Relaxed structures from a DFT study of a free-standing (100) film of 8 cation layers cut from tetragonal (P42/nmc) ZrO2; indexed on a 3.6 × 3.6 × 5.2 Å cell, 1×2 cell, bare

They can include metastable forms, forms that only their symmetry keeps from distorting, and reference structures, such as a clean host or a free molecule. Many lattices were held, and may come from another functional. Learned potentials proposed many of the starting structures, and made any amorphous part.

A film (64 O and 32 Zr atoms), relaxed in r2SCAN+rVV10:
96
Lattice="5.2038 0 0 0 14.379 0 0 0 27.7" pbc="T T F"
O 3.118 5.439 6.989
O 3.121 12.632 7.002
O 0.969 1.928 7.335
O 0.969 9.118 7.326
O 3.412 1.761 7.554
O 3.411 8.95 7.555
Zr 2.192 3.673 7.714
O 0.815 5.355 7.696
Zr 2.263 7.105 7.69
Zr 2.194 10.861 7.704
O 0.812 12.538 7.686
Zr 2.262 14.308 7.693
Zr 4.88 1.822 8.931
Zr 4.887 8.999 8.921
O 3.585 3.804 9.227
O 3.592 10.992 9.224
O 0.971 0.162 9.346
O 3.582 6.972 9.27
O 3.581 14.172 9.273
O 0.993 3.459 9.448
O 0.975 7.351 9.353
O 1.002 10.646 9.442
Zr 5.125 5.397 9.471
Zr 5.125 12.601 9.456
O 4.108 1.838 10.972
O 1.417 5.431 11.002
O 4.138 9.004 10.966
O 1.422 12.617 10.988
Zr 2.559 0.032 11.197
Zr 2.538 3.574 11.207
Zr 2.554 7.205 11.19
Zr 2.546 10.775 11.152
O 3.98 5.348 11.284
O 3.984 12.554 11.28
O 1.578 1.774 11.402
O 1.617 8.981 11.4
Zr 5.161 1.803 12.829
O 0.994 3.671 12.837
Zr 5.17 8.976 12.804
O 3.647 0.134 12.921
O 1.03 7.142 12.947
O 3.631 7.277 12.926
O 3.666 10.662 12.937
O 1.057 10.86 12.886
Zr 5.184 12.599 12.942
O 3.616 3.467 12.994
Zr 5.169 5.413 12.957
O 1.058 14.304 12.969
O 1.543 1.837 14.65
O 1.584 5.359 14.73
O 4.191 8.899 14.726
O 1.562 9.036 14.736
Zr 2.64 10.766 14.695
O 4.137 12.672 14.683
Zr 2.614 0.005 14.827
O 4.129 1.738 14.787
Zr 2.627 3.573 14.848
O 4.137 5.436 14.75
Zr 2.628 7.222 14.84
O 1.553 12.515 14.819
O 1.023 0.042 16.33
O 1.023 7.167 16.344
Zr 0.068 1.821 16.415
Zr 0.088 5.366 16.434
O 3.815 10.811 16.381
O 1.085 3.583 16.481
Zr 0.052 8.951 16.459
Zr 0.061 12.615 16.478
O 3.717 3.61 16.608
O 3.667 7.272 16.662
O 1.168 10.759 16.671
O 3.667 14.245 16.659
Zr 2.676 10.777 18.175
O 1.673 8.846 18.304
O 1.635 12.713 18.253
O 1.883 1.76 18.403
O 4.431 1.769 18.364
O 1.882 5.416 18.381
O 4.442 5.404 18.385
O 4.27 9.213 18.42
O 4.253 12.349 18.442
Zr 3.092 3.586 18.693
Zr 3.032 7.232 18.72
Zr 3.021 14.322 18.709
Zr 0.528 1.754 19.913
Zr 0.555 5.416 19.92
Zr 0.405 9.087 19.98
O 1.831 10.807 19.988
Zr 0.409 12.477 19.975
O 1.662 3.595 20.223
O 4.411 3.567 20.211
O 4.431 7.268 20.172
O 4.414 14.316 20.168
O 1.677 7.153 20.312
O 1.657 14.359 20.297
O 4.734 10.77 20.711

A film (64 O and 32 Zr atoms), relaxed in r2SCAN+rVV10:
96
Lattice="5.2038 0 0 0 14.379 0 0 0 27.7" pbc="T T F"
O 2.739 8.843 7.02
O 1.099 5.223 7.374
O 0.878 12.58 7.393
O 0.953 1.737 7.456
O 3.427 1.71 7.477
O 3.598 5.372 7.485
O 3.329 12.548 7.488
O 0.348 9.597 7.587
Zr 2.345 7.023 7.656
Zr 2.045 10.721 7.699
Zr 2.123 3.466 7.759
Zr 2.071 14.288 7.785
Zr 4.743 1.734 9.026
Zr 4.905 5.377 9.019
Zr 4.722 12.503 8.971
O 0.888 7.154 9.08
O 3.487 10.584 9.224
O 0.777 3.53 9.313
O 3.412 3.547 9.302
O 3.557 7.311 9.281
O 0.738 14.306 9.327
O 3.387 14.323 9.337
Zr 5.066 9.038 9.396
O 0.98 10.983 9.541
O 1.394 8.909 10.944
O 4.132 5.403 11.02
O 4.137 12.436 11.032
O 4.125 1.795 11.085
O 1.536 5.413 11.141
O 1.556 1.785 11.239
Zr 2.524 3.593 11.229
Zr 2.558 7.18 11.207
O 3.965 9.041 11.25
Zr 2.52 10.804 11.181
Zr 2.544 0.014 11.283
O 1.601 12.628 11.444
Zr 5.201 1.784 12.848
Zr 5.177 5.427 12.829
O 1.054 10.675 12.847
O 1.028 3.614 12.892
O 3.667 3.639 12.93
O 3.619 7.108 12.913
O 1.049 7.22 12.929
Zr 5.148 8.958 12.938
Zr 5.191 12.572 12.861
O 3.698 14.32 12.902
O 3.685 10.854 13.004
O 1.064 0.047 13.065
O 4.158 1.684 14.686
Zr 2.643 3.61 14.721
O 1.585 5.341 14.739
O 4.193 5.497 14.731
O 4.153 8.833 14.723
Zr 2.621 10.792 14.722
O 1.522 12.488 14.697
Zr 2.63 0.005 14.828
O 1.567 1.899 14.803
O 1.554 9.049 14.799
O 4.131 12.717 14.766
Zr 2.638 7.18 14.878
O 1.013 14.362 16.249
O 0.997 7.177 16.283
O 3.824 3.568 16.389
O 3.823 10.738 16.384
Zr 0.046 1.776 16.469
Zr 0.053 5.408 16.484
Zr 0.059 8.973 16.512
Zr 0.037 12.613 16.473
O 3.687 0.053 16.7
O 1.181 3.629 16.683
O 3.675 7.198 16.71
O 1.175 10.818 16.685
O 1.597 1.655 18.226
Zr 2.676 3.601 18.211
O 1.6 8.85 18.227
Zr 2.678 10.8 18.207
O 1.624 5.554 18.332
O 1.622 12.748 18.311
O 4.211 2.011 18.443
O 4.221 5.171 18.407
O 4.216 12.375 18.391
O 4.211 9.19 18.45
Zr 2.918 0.022 18.735
Zr 2.92 7.204 18.759
Zr 0.401 1.867 19.958
O 1.779 3.549 19.982
Zr 0.33 5.301 19.986
Zr 0.41 9.069 19.966
O 1.788 10.75 19.977
Zr 0.338 12.513 19.973
O 4.4 7.146 20.121
O 4.385 14.345 20.112
O 1.624 0.118 20.337
O 1.64 7.341 20.352
O 4.676 3.635 20.68
O 4.686 10.839 20.671

A film (64 O and 32 Zr atoms), relaxed in r2SCAN+rVV10:
96
Lattice="5.2038 0 0 0 14.379 0 0 0 27.7" pbc="T T F"
O 3.07 1.79 6.994
O 0.929 5.384 7.401
O 0.917 12.548 7.386
O 3.378 5.334 7.527
O 0.926 8.992 7.476
O 3.381 8.969 7.493
O 3.368 12.665 7.524
Zr 2.193 0.105 7.719
O 0.765 1.823 7.708
Zr 2.187 3.497 7.724
Zr 2.061 7.151 7.787
Zr 2.042 10.814 7.78
Zr 4.773 5.341 8.989
Zr 4.706 8.984 9.007
Zr 4.768 12.629 8.979
O 3.533 0.229 9.279
O 3.548 3.37 9.256
O 0.714 7.157 9.303
O 3.37 7.164 9.334
O 0.719 10.813 9.323
O 3.362 10.805 9.315
O 0.961 3.733 9.443
O 0.926 14.242 9.395
Zr 5.126 1.795 9.523
O 1.43 1.777 11.024
O 4.136 5.26 11.041
O 4.133 12.673 11.037
O 4.081 9.007 11.091
Zr 2.537 3.631 11.223
O 1.509 8.979 11.222
Zr 2.543 14.348 11.239
O 3.986 1.828 11.316
Zr 2.527 7.218 11.284
Zr 2.504 10.763 11.265
O 1.576 5.437 11.374
O 1.572 12.565 11.357
O 1.044 3.529 12.881
Zr 5.188 5.4 12.873
O 3.673 7.135 12.911
Zr 5.17 8.969 12.851
O 3.658 10.834 12.95
Zr 5.168 12.619 12.858
O 1.029 0.054 12.962
Zr 5.155 1.782 13.006
O 3.664 3.685 13.018
O 1.007 10.757 12.97
O 3.603 14.297 12.976
O 1.053 7.234 13.052
O 1.537 5.32 14.729
O 4.179 8.865 14.705
Zr 2.628 10.809 14.745
O 4.132 1.678 14.767
O 1.538 1.875 14.818
Zr 2.614 3.614 14.758
O 4.151 5.531 14.777
O 1.564 12.539 14.758
O 4.168 12.673 14.775
Zr 2.636 7.199 14.867
O 1.596 9.069 14.863
Zr 2.627 14.372 14.901
O 1.014 7.171 16.293
O 0.978 14.376 16.307
O 3.814 3.572 16.42
O 3.814 10.743 16.418
Zr 0.034 5.429 16.503
Zr 0.053 8.97 16.492
Zr 0.038 12.602 16.511
Zr 0.048 1.791 16.551
O 3.66 0.019 16.738
O 1.171 3.634 16.709
O 3.688 7.234 16.725
O 1.174 10.828 16.704
Zr 2.671 3.62 18.242
Zr 2.671 10.792 18.235
O 1.592 1.668 18.257
O 1.619 5.559 18.347
O 1.596 8.852 18.254
O 4.214 5.194 18.427
O 4.215 12.363 18.431
O 1.619 12.749 18.36
O 4.204 2.009 18.48
O 4.208 9.197 18.473
Zr 2.911 0.019 18.786
Zr 2.917 7.217 18.767
Zr 0.404 1.885 19.999
O 1.783 3.562 20.013
Zr 0.333 5.329 20.007
Zr 0.397 9.063 19.986
O 1.772 10.744 20.008
Zr 0.325 12.494 20.013
O 4.38 7.16 20.148
O 4.394 14.34 20.145
O 1.634 0.158 20.382
O 1.62 7.314 20.363
O 4.679 3.654 20.702
O 4.669 10.83 20.706

A film (64 O and 32 Zr atoms), relaxed in r2SCAN+rVV10:
96
Lattice="5.2038 0 0 0 14.379 0 0 0 27.1" pbc="T T F"
O 0.321 1.798 7.014
O 0.321 5.393 7.014
O 0.321 8.988 7.014
O 0.321 12.582 7.014
O 2.764 1.798 7.079
O 2.764 5.393 7.079
O 2.764 8.988 7.078
O 2.764 12.582 7.079
Zr 1.464 0.001 7.398
Zr 1.464 3.595 7.398
Zr 1.464 7.19 7.398
Zr 1.464 10.785 7.398
Zr 4.127 1.798 8.566
Zr 4.127 5.393 8.566
Zr 4.127 8.988 8.566
Zr 4.127 12.582 8.566
O 0.062 0.001 8.839
O 0.062 3.596 8.839
O 0.062 7.19 8.839
O 0.062 10.785 8.839
O 2.744 0.001 8.961
O 2.744 3.595 8.961
O 2.744 7.19 8.961
O 2.745 10.785 8.961
O 3.733 1.798 10.714
O 3.733 5.393 10.714
O 3.733 8.988 10.714
O 3.733 12.582 10.714
O 1.208 1.798 10.845
O 1.208 5.393 10.845
O 1.208 8.988 10.845
O 1.208 12.582 10.845
Zr 2.235 0.001 11.042
Zr 2.235 3.595 11.042
Zr 2.235 7.19 11.042
Zr 2.235 10.785 11.042
Zr 4.94 1.798 12.374
Zr 4.94 5.393 12.373
Zr 4.94 8.988 12.374
Zr 4.94 12.582 12.374
O 0.776 0.001 12.585
O 0.776 3.595 12.585
O 0.776 7.19 12.585
O 0.776 10.785 12.585
O 3.455 0.001 12.664
O 3.455 3.595 12.664
O 3.455 7.19 12.664
O 3.455 10.785 12.664
O 4.346 1.798 14.436
O 4.346 5.393 14.436
O 4.346 8.987 14.436
O 4.346 12.582 14.436
O 1.821 1.798 14.514
O 1.821 5.393 14.514
O 1.821 8.987 14.514
O 1.821 12.582 14.514
Zr 2.862 0.001 14.727
Zr 2.862 3.595 14.727
Zr 2.862 7.19 14.727
Zr 2.862 10.785 14.727
Zr 0.362 1.798 16.057
Zr 0.362 5.393 16.057
Zr 0.362 8.987 16.057
Zr 0.362 12.582 16.057
O 1.39 0.001 16.254
O 1.39 3.595 16.254
O 1.39 7.19 16.254
O 1.39 10.785 16.254
O 4.069 0.001 16.386
O 4.069 3.595 16.386
O 4.069 7.19 16.386
O 4.069 10.785 16.386
O 5.059 1.798 18.139
O 5.059 5.393 18.139
O 5.059 8.987 18.139
O 5.059 12.582 18.139
O 2.537 1.798 18.261
O 2.537 5.393 18.26
O 2.537 8.987 18.261
O 2.537 12.582 18.26
Zr 3.677 0.001 18.533
Zr 3.677 3.595 18.534
Zr 3.677 7.19 18.533
Zr 3.677 10.785 18.534
Zr 1.136 1.798 19.702
Zr 1.136 5.393 19.702
Zr 1.136 8.987 19.702
Zr 1.136 12.582 19.702
O 5.04 0.001 20.021
O 5.04 3.595 20.021
O 5.04 7.19 20.021
O 5.04 10.785 20.021
O 2.279 0 20.086
O 2.279 3.595 20.086
O 2.279 7.19 20.086
O 2.279 10.785 20.086

A film (64 O and 32 Zr atoms), relaxed in r2SCAN+rVV10:
96
Lattice="5.2038 0 0 0 14.379 0 0 0 27.1" pbc="T T F"
O 0.265 1.797 7.01
O 0.265 5.391 7.01
O 0.265 8.986 7.01
O 0.265 12.581 7.01
O 2.708 1.796 7.078
O 2.708 5.391 7.078
O 2.708 8.986 7.078
O 2.708 12.581 7.078
Zr 1.41 -0.001 7.397
Zr 1.41 3.594 7.397
Zr 1.41 7.189 7.397
Zr 1.41 10.783 7.397
Zr 4.073 1.796 8.563
Zr 4.073 5.391 8.563
Zr 4.073 8.986 8.563
Zr 4.073 12.581 8.563
O 0.009 -0.001 8.837
O 0.009 3.594 8.837
O 0.009 7.189 8.837
O 0.009 10.783 8.837
O 2.693 -0.001 8.959
O 2.693 3.594 8.959
O 2.693 7.189 8.959
O 2.693 10.783 8.959
O 3.689 1.796 10.712
O 3.689 5.391 10.712
O 3.689 8.986 10.712
O 3.689 12.581 10.712
O 1.167 1.796 10.842
O 1.167 5.391 10.842
O 1.167 8.986 10.842
O 1.167 12.581 10.842
Zr 2.196 -0.001 11.043
Zr 2.196 3.594 11.043
Zr 2.196 7.189 11.043
Zr 2.196 10.783 11.043
Zr 4.901 1.796 12.368
Zr 4.901 5.391 12.367
Zr 4.901 8.986 12.368
Zr 4.901 12.581 12.367
O 0.74 -0.001 12.582
O 0.74 3.594 12.582
O 0.74 7.189 12.582
O 0.74 10.783 12.582
O 3.421 -0.001 12.664
O 3.421 3.594 12.664
O 3.421 7.189 12.664
O 3.421 10.783 12.664
O 4.332 1.797 14.436
O 4.332 5.391 14.436
O 4.332 8.986 14.436
O 4.332 12.581 14.436
O 1.809 1.797 14.52
O 1.809 5.391 14.519
O 1.809 8.986 14.519
O 1.809 12.581 14.519
Zr 2.85 -0.001 14.733
Zr 2.85 3.594 14.733
Zr 2.85 7.189 14.733
Zr 2.85 10.784 14.733
Zr 0.351 1.797 16.058
Zr 0.351 5.392 16.058
Zr 0.351 8.986 16.058
Zr 0.351 12.581 16.058
O 1.38 -0.001 16.259
O 1.38 3.594 16.259
O 1.38 7.189 16.259
O 1.38 10.784 16.259
O 4.062 -0.001 16.388
O 4.062 3.594 16.389
O 4.062 7.189 16.388
O 4.062 10.784 16.389
O 5.058 1.797 18.141
O 5.058 5.392 18.141
O 5.058 8.986 18.141
O 5.058 12.581 18.141
O 2.538 1.797 18.264
O 2.538 5.392 18.264
O 2.538 8.986 18.264
O 2.538 12.581 18.264
Zr 3.676 0 18.537
Zr 3.676 3.594 18.537
Zr 3.676 7.189 18.537
Zr 3.676 10.784 18.537
Zr 1.136 1.797 19.704
Zr 1.136 5.392 19.704
Zr 1.136 8.986 19.704
Zr 1.136 12.581 19.704
O 5.041 0 20.023
O 5.041 3.594 20.023
O 5.041 7.189 20.023
O 5.041 10.784 20.023
O 2.28 -0.001 20.09
O 2.28 3.594 20.09
O 2.28 7.189 20.09
O 2.28 10.784 20.09
